Relaxed structures: amorphous SiO2/HfO2 with an oxide layer of 50% Na and 50% V

Each slab has the added oxide between SiO2 below and HfO2 above. Learned potentials melted, quenched and relaxed it. DFT then relaxed only its middle, for up to 12 steps.

A slab (Hf24Na4O108Si24V4), relaxed in r2SCAN:
164
Lattice="10.5 0 0 0 10.5 0 0 0 29" pbc="T T F"
O 4.016 4.548 5.251
O 9.2 5.596 5.323
O 5.059 8.904 5.332
O 1.372 5.433 5.37
O 3.246 7.139 5.431
O 6.581 5.103 5.457
O 7.426 7.683 5.496
O 5.934 2.507 5.615
O 7.062 10.428 5.569
O 8.515 2.015 5.718
O 2.529 9.743 5.709
Si 2.9 5.617 5.838
O 0.161 3.307 5.891
Si 5.436 4.038 5.923
Si 7.759 6.128 5.905
O 0.315 0.647 6.021
Si 0.003 4.905 6.044
Si 3.629 8.592 6.002
Si 6.535 8.962 5.998
Si 7.073 1.446 6.149
Si 9.963 1.967 6.421
Si 1.467 10.311 6.794
O 5.168 4.098 7.538
O 2.956 5.472 7.464
O 7.894 6.068 7.516
O 0.84 8.974 7.513
O 10.377 5.223 7.643
O 3.792 8.636 7.638
O 6.391 8.9 7.637
O 7.075 1.338 7.767
O 2.117 0.875 7.868
O 9.82 1.981 8.041
O 5.305 6.587 7.997
O 4.625 1.343 8.347
Si 4.356 5.309 8.262
Si 5.158 8.145 8.38
Si 9.157 5.873 8.496
O 9.656 7.38 8.918
Si 10.489 8.77 8.874
Si 3.104 1.5 8.994
Si 6.143 1.563 9.072
O 9.501 10.04 9.079
Si 9.179 1.106 9.368
O 2.738 2.957 9.355
Na 0.742 3.648 9.449
O 9.036 4.982 9.841
O 7.622 1.163 9.93
O 4.131 5.329 9.871
O 5.076 8.47 9.942
O 1.097 8.758 10.046
O 2.954 0.338 10.191
O 5.677 2.616 10.219
O 6.654 5.718 10.427
O 10.132 1.708 10.577
Si 2.036 9.752 10.912
Si 7.98 5.053 11.091
Si 5.168 5.56 11.076
Si 4.583 8.464 11.492
O 7.716 3.552 11.627
Si 6.201 2.948 11.725
O 2.99 8.703 11.713
Si 0.361 1.454 12.033
O 4.81 6.892 11.966
O 0.983 10.42 11.97
O 5.304 4.301 12.11
O 1.627 2.446 12.227
O 5.333 9.686 12.21
O 8.438 5.979 12.313
O 6.121 1.708 12.731
O 3.693 1.071 13.227
Si 5.191 0.45 13.271
O 9.883 1.556 13.297
Si 2.671 2.34 13.529
Na 0.549 8.804 13.469
O 3.3 3.714 13.97
V 8.056 6.583 13.964
Na 4.558 5.545 14.104
O 6.743 7.597 14.09
O 9.479 7.369 14.328
O 5.667 10.335 14.671
O 1.709 1.812 14.766
O 7.752 5.328 15.113
Hf 10.258 1.427 15.256
O 1.435 7.636 15.282
O 4.395 7.644 15.412
O 10.395 10.003 15.395
O 8.141 1.152 15.528
O 2.93 10.004 15.809
Na 2.223 3.873 15.903
V 2.866 8.262 15.918
Hf 6.131 8.844 15.95
O 7.983 8.496 16.199
Hf 9.896 8.221 16.311
O 9.572 3.293 16.501
O 6.726 3.025 16.897
V 2.576 0.87 16.964
V 7.438 1.42 16.981
O 3.808 2.009 17.045
Hf 8.183 4.685 17.002
O 1.022 1.748 17.135
O 6.359 0.08 17.233
O 9.512 6.247 17.373
O 2.74 7.956 17.548
O 3.31 4.547 17.703
O 10.078 9.091 17.998
O 6.275 5.19 18.093
O 5.898 8.259 18.051
O 8.698 1.321 18.197
Hf 4.987 3.417 18.215
O 2.649 10.463 18.332
Hf 10.362 2.84 18.517
O 8.856 4.235 18.954
O 5.713 1.752 19.104
Hf 6.052 6.752 19.323
Hf 2.699 5.275 19.442
O 1.239 6.79 19.446
Hf 5.987 10.333 19.374
Hf 9.769 6.048 19.461
Hf 2.582 8.515 19.465
Hf 9.716 10.314 19.496
O 0.265 1.461 19.72
O 0.862 4.225 19.696
O 3.978 6.838 19.668
O 7.997 6.835 19.776
O 4.302 4.04 19.99
O 4.374 9.381 20.03
O 7.797 9.703 19.962
O 0.867 9.293 20.111
O 2.6 0.136 21.635
O 6.103 0.135 21.633
O 9.599 0.135 21.638
O 2.601 5.384 21.624
O 6.103 5.385 21.623
O 9.601 5.384 21.622
O 2.601 2.855 21.822
O 6.098 2.856 21.823
O 9.599 2.857 21.824
O 2.601 8.11 21.828
O 6.099 8.108 21.827
O 9.601 8.109 21.828
Hf 0.851 3.97 22.105
Hf 4.35 3.969 22.107
Hf 7.849 3.971 22.105
Hf 0.851 9.223 22.12
Hf 4.351 9.222 22.117
Hf 7.85 9.223 22.119
Hf 2.6 1.386 23.217
Hf 6.1 1.384 23.216
Hf 9.599 1.388 23.219
Hf 2.6 6.631 23.21
Hf 6.099 6.631 23.21
Hf 9.6 6.63 23.21
O 0.851 0.09 23.595
O 4.354 0.088 23.591
O 7.848 0.089 23.594
O 0.85 2.532 23.634
O 4.348 2.53 23.638
O 7.848 2.532 23.636
O 0.85 5.335 23.58
O 4.351 5.335 23.58
O 7.853 5.336 23.58
O 0.85 7.776 23.639
O 4.349 7.776 23.64
O 7.848 7.776 23.638

A slab (Hf24Na4O108Si24V4), relaxed in r2SCAN:
164
Lattice="10.5 0 0 0 10.5 0 0 0 29" pbc="T T F"
O 6.726 3.791 5.104
O 4.233 2.712 5.174
O 1.91 1.123 5.563
O 9.252 4.657 5.6
Si 5.255 3.833 5.789
O 4.84 5.424 5.768
O 0.233 6.815 5.917
O 0.331 9.541 5.939
Si 3.357 1.663 6.09
Si 7.985 3.82 6.132
O 4.16 0.255 6.318
O 8.543 8.26 6.393
O 8.288 2.269 6.451
Si 10.364 5.351 6.556
Si 10.164 8.204 6.552
Si 1.011 0.326 6.665
O 1.026 4.237 6.698
O 6.202 9.382 6.792
O 4.175 7.852 6.924
Si 4.406 6.244 7.134
Si 4.647 9.438 7.171
O 10.489 1.35 7.37
O 2.946 2.609 7.371
O 5.408 3.419 7.386
Si 7.622 9.087 7.446
O 7.623 4.59 7.522
O 3.037 5.492 7.524
Si 8.918 1.454 7.689
Si 2.288 4.052 7.699
O 8.337 10.475 7.782
O 1.908 10.267 7.889
O 9.9 5.67 8.088
O 10.433 8.205 8.166
O 5.475 5.844 8.342
Si 6.268 4.406 8.375
O 4.267 9.809 8.712
O 7.386 8.302 8.831
O 8.599 2.178 9.086
Si 10.288 6.881 9.094
O 1.824 3.88 9.227
Si 2.786 10.214 9.243
O 6.527 3.729 9.806
O 0.926 6.188 10.09
O 1.999 9.087 10.117
O 3.086 0.938 10.259
Si 7.824 2.831 10.342
O 9.254 7.356 10.294
Si 7.811 8.126 10.345
Si 1.511 4.701 10.57
O 6.726 7.131 10.982
O 7.845 9.537 11.137
O 7.201 1.652 11.215
O 8.607 3.867 11.274
O 2.938 4.943 11.334
O 5.326 10.441 11.309
O 3.434 7.483 11.493
O 0.593 3.818 11.551
Si 2.373 8.692 11.633
Si 3.923 0.731 11.69
Si 6.851 0.174 11.788
Na 5.23 3.574 11.835
Si 3.556 6.091 12.289
O 3.04 9.99 12.398
Si 9.73 3.642 12.492
O 5.151 5.753 12.502
Si 6.245 6.992 12.512
O 4.113 1.955 12.612
Na 10.072 6.937 12.697
O 1.273 8.422 12.758
O 9.301 2.241 13.184
O 5.615 8.294 13.152
O 7.049 0.19 13.398
O 7.572 6.586 13.351
O 9.809 4.826 13.566
O 2.869 6.131 13.713
V 2.209 9.349 14.285
Hf 5.833 9.579 14.713
O 1.351 0.095 14.762
Hf 8.3 1.773 14.934
O 3.843 9.624 14.864
V 8.014 6.959 15.053
O 9.655 7.133 15.059
O 6.665 2.928 15.283
Si 2.472 6.464 15.269
O 1.782 7.963 15.286
Na 5.597 5.022 15.625
O 6.982 8.225 15.62
Hf 9.992 4.931 15.706
O 1.471 5.288 15.677
O 6.45 0.613 15.827
O 9.494 3.043 15.791
O 7.834 5.515 15.846
O 3.835 6.616 16.117
Na 2.234 1.872 16.236
O 8.973 0.353 16.271
V 5.62 2.087 16.54
O 4.381 3.347 16.507
O 4.285 0.92 17.091
O 0.683 0.904 17.642
O 9.964 5.396 17.623
V 9.616 0.209 17.841
O 5.527 5.463 17.911
O 6.42 2.347 18.022
O 5.455 8.78 18.047
Hf 4.166 7.055 18.094
O 10.125 9.081 18.072
Hf 3.955 3.967 18.476
O 2.799 8.528 18.49
O 2.478 2.73 18.58
Hf 4.011 10.265 18.648
O 3.001 5.617 18.741
O 9.335 1.927 18.789
O 7.891 10.454 19.054
O 7.903 6.979 19.433
Hf 0.942 1.908 19.507
Hf 9.747 5.452 19.482
Hf 1.075 8.984 19.548
Hf 7.58 2.006 19.633
Hf 6.552 5.463 19.619
Hf 6.813 8.811 19.556
O 2.396 0.234 19.663
O 8.028 4.087 19.652
O 5.416 0.032 20.034
O 5.228 3.801 20.04
O 5.306 7.166 20.029
O 10.467 0.108 20.125
O 0.172 3.759 20.085
O 0.163 7.196 20.056
O 1.34 1.939 21.698
O 6.59 1.941 21.697
O 1.338 5.429 21.699
O 6.589 5.431 21.699
O 1.336 8.93 21.695
O 6.586 8.935 21.694
O 4.063 1.931 21.898
O 9.311 1.933 21.892
O 4.06 5.429 21.898
O 9.31 5.432 21.895
O 4.058 8.927 21.892
O 9.309 8.933 21.886
Hf 5.172 0.179 22.179
Hf 10.424 0.183 22.177
Hf 5.177 3.681 22.185
Hf 10.427 3.682 22.182
Hf 5.172 7.179 22.181
Hf 10.423 7.182 22.178
Hf 2.588 1.929 23.285
Hf 7.838 1.931 23.281
Hf 2.587 5.427 23.287
Hf 7.838 5.432 23.284
Hf 2.585 8.925 23.282
Hf 7.837 8.931 23.277
O 1.29 0.183 23.651
O 3.73 0.174 23.704
O 6.541 0.185 23.651
O 8.982 0.179 23.702
O 1.293 3.682 23.66
O 3.736 3.677 23.711
O 6.544 3.684 23.661
O 8.986 3.68 23.705
O 1.29 7.179 23.654
O 3.731 7.179 23.709
O 6.542 7.186 23.652
O 8.982 7.185 23.703

A slab (Hf24Na4O108Si24V4), relaxed in r2SCAN:
164
Lattice="10.5 0 0 0 10.5 0 0 0 30" pbc="T T F"
O 2.177 1.953 5.32
O 4.917 3.121 5.582
O 10.025 1.533 5.738
O 7.594 2.522 5.834
O 1.139 9.95 5.84
O 7.888 10.375 5.967
Si 1.027 1.058 6.098
Si 3.613 2.255 6.093
O 4.228 0.771 6.266
Si 8.544 1.323 6.382
Si 6.32 3.353 6.419
O 6.665 4.953 6.426
O 7.317 7.693 6.364
O 0.892 7.412 6.578
O 9.104 5.886 6.699
O 3.289 8.769 6.718
O 0.946 4.78 6.92
Si 1.653 8.799 6.887
Si 7.544 6.204 7.006
Si 7.343 9.203 6.967
Si 0.102 6.146 7.228
Si 4.272 9.977 7.236
O 3.107 3.1 7.393
O 5.803 9.532 7.358
O 1.308 1.248 7.703
O 6.145 2.661 7.897
Si 2.081 4.221 7.928
O 8.712 1.345 8.027
O 8.376 9.32 8.247
O 3.034 5.487 8.284
O 1.35 9.315 8.428
O 3.615 0.023 8.621
O 7.179 6.339 8.585
Si 2.012 0.276 8.815
O 10.498 6.438 8.808
Si 8.544 0.18 9.151
O 5.154 4.493 9.213
O 1.431 3.683 9.311
Si 6.034 3.209 9.413
Si 3.963 5.451 9.633
O 7.548 3.572 9.897
Si 6.476 7.106 9.872
O 4.866 6.745 10.031
O 7.549 0.959 10.136
O 6.267 8.761 10.078
O 9.742 10.196 10.139
O 1.648 0.853 10.267
Si 0.416 6.737 10.327
O 1.975 7.295 10.436
O 5.33 2.391 10.639
O 9.782 2.401 10.61
Si 8.196 2.361 10.749
Si 1.617 4.173 10.854
O 3.127 4.824 10.897
O 9.951 7.831 10.935
Si 0.554 1.578 11.245
O 0.509 5.325 11.158
O 7.422 6.757 11.165
O 3.846 9.234 11.305
Si 5.459 9.288 11.425
Si 10.011 9.423 11.609
O 1.4 2.884 11.842
V 2.516 8.204 11.839
O 5.809 0.23 11.986
Si 5.929 1.82 12.052
O 7.486 2.339 12.211
O 10.426 0.553 12.327
O 1.057 8.992 12.28
Si 7.579 7.801 12.431
O 8.573 9.097 12.416
O 6.009 8.297 12.609
O 2.995 7.254 13.052
O 5.156 2.285 13.368
Na 4.866 6.167 13.78
O 7.79 6.959 13.806
Na 0.055 2.337 14.468
Si 5.276 3.146 14.745
O 4.037 4.18 14.683
O 6.69 3.982 14.784
O 9.344 4.651 14.825
V 7.635 7.433 15.503
V 8.209 4.062 15.766
O 6.075 8.299 15.811
O 5.246 2.162 16.021
O 8.721 2.43 15.984
O 1.706 2.72 16.02
O 8.894 8.262 16.002
Na 4.82 10.459 16.06
Hf 2.69 4.444 16.215
O 4.065 6.249 16.218
O 7.372 5.997 16.417
O 1.085 5.512 16.614
Na 1.532 7.872 16.751
V 4.85 7.532 16.923
O 3.72 8.686 17.069
O 8.645 4.275 17.682
O 0.129 0.918 17.932
O 3.352 3.616 17.871
O 3.621 0.975 17.973
Hf 1.865 2.109 17.958
O 7.145 1.344 18.12
Hf 9.092 2.246 18.076
Hf 5.257 2.363 18.084
O 6.035 4.098 18.409
Hf 0.207 5.486 18.494
O 5.651 7.032 18.457
O 0.39 3.462 18.556
Hf 7.207 5.604 18.554
O 9.025 6.704 18.676
O 1.67 6.816 18.702
O 1.906 9.543 19.334
O 5.415 9.624 19.328
O 8.892 9.603 19.392
Hf 3.635 0.07 19.875
Hf 7.136 0.077 19.851
Hf 0.19 10.483 19.895
O 1.921 1.56 20.002
O 5.305 1.647 20.01
O 8.961 1.681 20.003
O 7.181 5.987 20.534
Hf 1.985 7.606 20.457
Hf 5.302 7.677 20.498
Hf 8.929 7.695 20.479
O 0.145 5.907 20.598
O 3.721 6.214 20.679
O 7.134 8.602 20.839
O 0.177 8.611 20.88
O 3.667 8.752 20.899
O 0.175 3.35 21.619
O 3.671 3.402 21.56
O 7.179 3.381 21.563
O 0.148 0.795 21.77
O 7.159 0.816 21.751
O 3.658 0.857 21.788
Hf 1.936 2.415 21.985
Hf 5.408 2.432 21.991
Hf 8.931 2.415 22.008
O 1.91 6.831 22.387
O 5.412 6.83 22.381
O 8.924 6.827 22.386
Hf 0.181 5.293 22.585
Hf 3.681 5.296 22.584
Hf 7.186 5.294 22.583
O 1.93 4.308 23.082
O 5.431 4.31 23.081
O 8.93 4.304 23.091
O 1.914 9.401 23.063
O 5.42 9.403 23.052
O 8.915 9.397 23.066
Hf 0.16 0 23.611
Hf 3.662 0.002 23.6
Hf 7.163 0.002 23.612
O 1.92 1.338 23.766
O 5.419 1.337 23.768
O 8.921 1.334 23.784
Hf 1.917 7.733 24.192
Hf 5.418 7.738 24.187
Hf 8.92 7.73 24.194
O 0.171 6.479 24.33
O 3.671 6.483 24.324
O 7.171 6.485 24.321
O 0.167 8.92 24.912
O 3.673 8.924 24.904
O 7.16 8.923 24.912

A slab (Hf24Na4O108Si24V4), relaxed in r2SCAN:
164
Lattice="10.5 0 0 0 10.5 0 0 0 29" pbc="T T F"
O 7.251 0.693 5.233
O 4.544 0.043 5.317
O 0.292 7.362 5.264
O 9.718 9.804 5.349
O 1.915 9.595 5.389
O 3.735 7.748 5.458
O 5.562 2.706 5.707
O 0.119 4.393 5.682
Si 0.486 8.895 5.833
Si 3.477 9.357 5.839
Si 5.759 1.071 5.87
Si 8.717 0.44 5.965
O 9.642 1.796 5.963
O 4.323 5.068 5.963
Si 0.344 5.976 6.16
Si 3.5 6.407 6.42
Si 5.507 4.121 6.579
O 1.92 6.02 6.638
Si 10.071 3.192 6.676
O 6.832 5.11 6.71
O 9.479 6.137 7.09
O 8.721 3.647 7.441
O 8.28 10.356 7.437
O 5.866 0.78 7.466
O 0.529 8.757 7.468
O 3.595 9.379 7.468
Si 8.234 5.179 7.578
O 4.152 6.838 7.847
O 0.654 3.058 7.892
O 6.113 8.684 7.853
O 5.189 3.599 8.087
Si 6.819 10.139 8.12
Si 4.563 8.34 8.271
O 0.574 0.648 8.464
Si 0.458 9.596 8.84
O 7.857 5.82 8.996
Si 1.067 2.009 9.127
Na 1.206 6.424 9.249
O 6.921 0.163 9.6
O 9.505 9.77 9.614
O 2.554 1.598 9.666
Si 5.216 3.879 9.692
O 4.607 5.355 9.914
O 4.565 8.113 9.882
O 1.377 8.775 9.883
O 6.749 3.63 10.206
O 0.206 2.552 10.385
O 9.914 5.089 10.422
Si 8.612 6.087 10.401
O 9.189 7.555 10.532
O 4.391 2.879 10.658
Si 4.175 6.722 10.707
Si 3.636 1.466 10.941
O 4.852 0.293 11.039
O 2.592 6.779 10.963
Si 9.096 9.115 11.026
Si 6.508 0.228 11.146
Si 10.176 3.748 11.348
O 7.606 5.959 11.605
Si 7.134 3.184 11.738
O 7.627 9.577 11.65
V 1.432 8.171 11.76
O 6.89 1.599 11.922
O 8.735 3.34 11.965
O 5.063 6.59 12.048
O 10.31 9.291 12.088
O 2.867 1.22 12.32
O 0.731 3.988 12.511
Si 6.359 5.825 12.62
O 2.504 9.082 12.572
O 6.286 4.189 12.724
O 0.786 6.984 12.752
Na 0.678 1.255 13.443
O 5.29 9.156 13.675
O 6.751 6.668 13.934
Hf 3.682 10.491 13.857
Hf 1.474 5.137 14.022
O 3.034 6.377 14.24
Na 9.797 8.084 14.237
O 5.04 1.424 14.255
Si 6.142 8.12 14.575
O 2.38 0.787 15.121
O 7.526 8.771 15.119
O 2.158 3.73 15.173
O 10.494 5.588 15.198
O 6.646 3.434 15.339
O 2.907 8.909 15.256
Si 3.46 7.37 15.43
O 10.108 10.433 15.353
V 5.781 2.143 15.65
O 5.079 7.497 15.663
Na 7.962 5.286 15.845
O 6.882 0.978 16.299
Hf 1.305 9.909 16.287
Hf 8.335 10.201 16.316
O 0.347 8.082 16.366
O 4.496 2.5 16.748
O 2.761 6.788 16.782
Hf 2.502 2.804 16.892
Hf 0.336 6.246 17.082
O 1.325 1.253 17.398
O 1.223 4.323 17.71
O 8.978 5.833 17.768
O 9.302 0.984 17.916
O 8.163 9.126 17.873
O 4.759 5.4 18.353
O 1.145 9.628 18.43
O 4.562 8.613 18.469
Hf 3.477 6.834 18.674
V 0.158 0.811 18.828
O 1.372 6.708 18.901
O 3.111 3.022 18.978
Hf 8.311 5.853 19.637
O 0.449 2.25 19.664
Hf 1.315 4.098 19.718
Hf 4.698 4.074 19.736
O 7.016 7.357 19.782
Hf 8.012 8.985 19.803
O 9.593 7.602 20.004
Hf 0.936 8.376 19.986
V 4.507 9.325 20.029
O 3.415 0.053 20.186
O 6.61 4.762 20.231
O 10.039 10.201 20.232
O 10.084 4.991 20.312
O 3.078 5.202 20.314
O 3.108 8.008 20.335
O 6.242 10.053 20.271
O 1.274 3.825 21.961
O 4.774 3.823 21.959
O 8.271 3.826 21.962
O 1.275 9.076 21.958
O 4.772 9.072 21.96
O 8.271 9.075 21.957
O 1.274 1.102 22.154
O 4.773 1.099 22.154
O 8.272 1.101 22.153
O 4.773 6.348 22.154
O 1.272 6.351 22.152
O 8.272 6.35 22.153
Hf 3.021 5.234 22.442
Hf 6.521 5.234 22.445
Hf 10.022 5.236 22.445
Hf 3.022 10.485 22.445
Hf 6.522 10.485 22.444
Hf 10.023 10.488 22.441
Hf 1.274 2.571 23.545
Hf 4.774 2.57 23.543
Hf 8.273 2.57 23.544
Hf 1.274 7.821 23.541
Hf 4.773 7.818 23.543
Hf 8.273 7.821 23.541
O 3.023 3.862 23.916
O 6.52 3.861 23.917
O 10.022 3.864 23.918
O 3.022 9.111 23.917
O 6.523 9.112 23.916
O 10.022 9.114 23.91
O 3.023 1.421 23.971
O 6.523 1.421 23.97
O 10.023 1.422 23.969
O 3.022 6.67 23.967
O 6.523 6.671 23.97
O 10.023 6.673 23.969

A slab (Hf24Na4O108Si24V4), relaxed in r2SCAN:
164
Lattice="10.5 0 0 0 10.5 0 0 0 29" pbc="T T F"
O 6.674 5.241 5.222
O 9.338 4.465 5.362
O 5.724 2.921 5.466
O 8.583 6.984 5.451
O 5.652 0.36 5.595
O 0.932 2.723 5.738
O 3.814 4.537 5.677
O 0.122 8.522 5.694
O 7.84 9.416 5.69
O 5.369 8.294 5.842
O 1.144 0.239 5.936
Si 5.435 4.437 5.921
Si 8.158 5.497 5.851
O 3.397 1.702 6.029
O 3.029 6.829 6.058
Si 9.041 8.372 6.108
Si 5.002 1.686 6.212
Si 0.051 3.935 6.316
Si 6.322 9.556 6.256
Si 1.845 1.586 6.439
O 1.177 5.092 6.538
Si 1.333 9.261 6.54
Si 2.759 5.348 6.64
O 2.973 9.179 6.583
Si 4.019 7.942 6.674
O 5.596 4.886 7.483
O 8.157 5.403 7.479
O 9.838 3.473 7.711
O 8.956 8.503 7.73
O 5.412 1.902 7.757
O 6.14 9.698 7.874
O 1.737 1.59 8.059
O 4.577 7.365 8.11
O 0.969 8.95 8.097
O 3.217 5.222 8.222
Si 8.679 4.283 8.529
Si 4.744 5.787 8.536
Si 9.995 9.21 8.742
O 9.903 0.354 8.792
O 7.448 3.324 8.988
Si 6.282 2.238 9.068
Si 0.855 1.03 9.286
Si 6.178 9.963 9.469
O 6.933 0.878 9.636
O 8.985 5.072 9.95
O 5.149 5.625 10.046
O 4.629 10.043 9.963
O 1.876 10.474 9.986
O 5.149 2.721 10.082
O 9.778 8.643 10.228
O 7.121 8.948 10.334
O 0.474 2.13 10.394
Si 3.262 10.368 10.808
Si 8.465 8.608 11.18
O 3.417 1.339 11.524
Si 8.421 5.446 11.46
Si 4.683 2.373 11.581
Si 5.315 5.203 11.608
O 8.33 7.089 11.721
O 6.906 4.935 11.75
O 3.019 9.073 11.771
Si 0.214 2.04 11.987
O 4.469 3.901 12.113
O 9.102 1.783 12.337
O 5.823 1.561 12.395
O 4.759 6.456 12.457
O 8.79 9.542 12.513
O 9.357 4.873 12.602
O 0.582 0.562 12.73
O 0.903 3.311 12.65
V 4.219 8.16 12.782
O 5.548 9.092 12.834
Si 9.456 0.418 13.191
Na 1.103 7.911 13.341
Si 0.163 4.499 13.552
O 1.05 5.773 13.802
Na 7.234 8.023 13.882
V 5.78 0.975 14.083
O 3.479 8.108 14.234
O 4.282 0.622 14.54
O 6.968 10.345 14.591
Na 2.103 0.158 14.806
O 9.402 0.57 14.8
Na 3.002 5.869 14.809
O 6.246 2.459 14.894
O 10.15 3.68 14.863
O 3.912 3.834 14.903
O 0.896 8.771 15.528
V 5.263 3.645 15.738
O 6.089 5.186 15.718
O 7.657 8.073 16.106
Hf 10.096 2.294 16.246
Hf 8.023 10.055 16.331
O 1.532 1.708 16.398
V 1.07 7.802 16.85
O 8.201 2.601 16.932
O 2.536 6.856 16.885
Hf 6.882 6.483 17.063
O 10.163 6.866 17.206
O 4.71 2.986 17.282
O 9.661 0.277 17.419
O 6.683 0.156 17.479
O 3.974 0.231 17.935
Hf 2.826 1.796 17.91
O 10.321 3.527 17.936
O 5.245 7.158 17.872
O 6.662 4.733 18.454
O 1.294 8.495 18.459
Hf 8.18 3.339 18.704
O 2.743 3.762 18.663
O 7.861 7.054 18.745
Hf 3.068 7.034 18.866
Hf 5.565 0.451 19.133
Hf 4.961 3.729 19.242
Hf 9.962 7.048 19.243
Hf 10.29 0.287 19.307
O 1.334 1.564 19.268
O 6.543 2.293 19.329
O 1.354 5.956 19.403
Hf 0.931 3.934 19.487
Hf 6.098 7.608 19.687
O 4.106 1.939 19.847
O 9.181 1.855 19.846
O 9.365 5.151 19.826
O 4.201 5.599 19.836
O 4.03 8.508 19.815
O 6.642 9.364 19.772
O 9.515 8.938 19.859
O 0.039 0.167 21.49
O 5.287 0.158 21.486
O 0.032 3.675 21.487
O 5.281 3.661 21.481
O 0.041 7.181 21.498
O 5.289 7.157 21.489
O 2.758 0.165 21.683
O 8.008 0.166 21.686
O 2.752 3.664 21.674
O 8.005 3.671 21.681
O 2.759 7.167 21.686
O 8.011 7.17 21.693
Hf 3.868 1.915 21.963
Hf 9.118 1.92 21.967
Hf 3.872 5.414 21.964
Hf 9.123 5.42 21.977
Hf 3.874 8.915 21.969
Hf 9.127 8.92 21.981
Hf 1.285 0.168 23.075
Hf 6.534 0.163 23.074
Hf 1.284 3.668 23.07
Hf 6.53 3.664 23.069
Hf 1.29 7.17 23.081
Hf 6.535 7.162 23.077
O 5.233 1.915 23.439
O 10.484 1.927 23.441
O 5.237 5.407 23.442
O 5.238 8.911 23.447
O 2.428 1.919 23.492
O 7.675 1.916 23.492
O 2.434 5.414 23.492
O 7.68 5.413 23.502
O 10.492 5.424 23.451
O 2.433 8.92 23.498
O 7.68 8.916 23.503
O 10.49 8.928 23.461

A slab (Hf24Na4O108Si24V4), relaxed in r2SCAN:
164
Lattice="10.5 0 0 0 10.5 0 0 0 29" pbc="T T F"
O 9.456 5.36 5.286
O 6.75 5.894 5.308
O 4.896 7.964 5.282
O 4.37 0.25 5.583
O 0.571 7.324 5.583
O 1.628 4.806 5.669
O 4.18 5.397 5.74
O 2.514 9.02 5.684
Si 5.356 6.507 5.901
O 6.089 2.103 6.049
O 3.513 2.834 6.027
Si 0.357 5.767 6.022
Si 4.083 9.208 6.007
O 0.042 10.028 6.037
Si 8.049 5.33 6.113
Si 1.043 8.726 6.243
Si 3.06 4.377 6.341
Si 4.574 1.642 6.401
O 7.927 3.803 6.622
O 8.487 1.21 6.818
Si 7.349 2.369 7.03
Si 9.803 0.37 7.241
O 8.207 6.273 7.434
O 5.62 6.753 7.484
O 0.142 5.611 7.643
O 4.476 9.098 7.587
O 1.114 8.47 7.835
O 0.369 1.413 7.945
O 4.504 1.344 8.005
O 2.906 4.525 7.965
Si 4.758 7.742 8.421
O 9.441 9.755 8.369
Si 9.351 6.058 8.547
O 6.78 2.412 8.566
O 3.315 7.041 8.588
Si 0.017 8.71 8.993
Si 5.513 1.601 9.22
Si 2.852 5.605 9.22
O 9.585 7.454 9.291
Si 1.169 1.5 9.385
O 2.297 0.311 9.481
O 2.103 2.81 9.484
O 9.058 4.994 9.685
O 5.581 8.028 9.76
O 5.886 0.171 9.875
O 3.852 4.772 10.208
O 1.66 5.966 10.292
O 0.897 8.907 10.342
O 4.712 2.378 10.382
Si 3.347 3.241 10.482
Si 5.352 9.37 10.645
O 0.25 1.245 10.736
Si 2.205 9.791 10.726
O 3.74 9.283 11.005
Si 9.219 5.051 11.328
O 10.311 3.835 11.562
O 10.099 6.411 11.787
O 2.615 3.079 11.888
Si 1.236 6.336 11.868
O 6.273 9.099 11.922
O 7.795 4.98 11.97
Na 6.326 6.719 12.014
O 1.866 10.421 12.201
Si 0.448 0.827 12.36
Si 1.151 3.558 12.442
O 1.933 7.619 12.53
Na 7.033 3.058 12.869
O 1.547 5.079 12.929
O 9.782 0.02 13.078
O 7.043 0.78 13.203
O 0.745 2.186 13.229
Si 6.286 9.874 13.391
O 4.606 7.318 13.469
Na 9.276 7.965 13.543
Hf 3.133 8.843 13.7
O 4.728 10.015 13.784
O 4.947 2.933 13.854
O 9.48 5.281 14.426
O 7.258 8.98 14.351
Hf 8.467 0.712 14.662
O 8.593 2.685 14.706
O 1.945 9.946 14.867
O 4.112 5.26 15.044
Si 4.629 6.79 14.985
Na 1.44 5.842 15.248
O 0.349 7.872 15.227
V 4.539 3.565 15.272
V 9.347 4.094 15.502
O 3.437 7.756 15.592
O 6.03 6.989 15.801
O 0.503 3.689 15.863
V 0.725 9.305 15.906
O 9.779 10.245 15.925
O 3.179 2.853 15.951
O 7.083 0.359 16.054
O 5.999 3.596 16.341
Hf 6.711 9.012 16.57
O 8.359 4.727 16.801
O 8.084 7.472 17.192
Hf 1.643 2.93 17.382
O 1.296 1.06 17.548
Hf 6.825 5.839 17.456
O 1.837 6.317 17.458
O 1.492 8.953 17.466
O 4.933 9.129 17.516
O 5.109 1.509 17.682
O 8.047 2.072 17.742
V 6.425 2.564 17.801
O 4.753 6.108 17.756
Hf 3.228 7.756 17.834
O 0.328 3.92 18.484
O 7.34 9.527 18.547
O 2.9 3.951 18.74
O 6.232 4.058 18.782
Hf 4.681 0.092 19.144
Hf 1.19 5.496 19.111
Hf 8.577 7.905 19.076
O 9.868 9.495 19.084
Hf 1.298 10.398 19.121
Hf 8.494 0.631 19.158
Hf 4.438 4.946 19.298
O 3.112 9.227 19.291
O 6.922 6.684 19.405
O 3.139 1.223 19.622
O 10.149 6.745 19.611
O 6.566 1.351 19.665
O 10.245 1.372 19.707
O 3.129 6.542 19.666
O 1.393 0.139 21.275
O 4.903 0.139 21.276
O 8.394 0.137 21.279
O 1.393 5.389 21.275
O 4.9 5.39 21.277
O 8.394 5.386 21.279
O 1.392 2.662 21.468
O 4.895 2.664 21.47
O 8.392 2.662 21.475
O 1.395 7.914 21.467
O 4.897 7.914 21.471
O 8.395 7.913 21.473
Hf 3.145 1.55 21.759
Hf 6.644 1.546 21.764
Hf 10.142 1.547 21.762
Hf 3.146 6.8 21.759
Hf 6.646 6.797 21.763
Hf 10.144 6.798 21.761
Hf 1.394 4.134 22.857
Hf 4.895 4.133 22.859
Hf 8.394 4.133 22.862
Hf 1.396 9.383 22.857
Hf 4.898 9.383 22.86
Hf 8.397 9.383 22.862
O 3.146 0.176 23.227
O 6.645 0.174 23.238
O 10.145 0.175 23.234
O 3.143 5.426 23.229
O 6.644 5.424 23.236
O 10.143 5.425 23.233
O 3.143 2.986 23.283
O 6.642 2.983 23.289
O 10.145 2.985 23.286
O 3.146 8.236 23.284
O 6.646 8.232 23.288
O 10.148 8.235 23.285
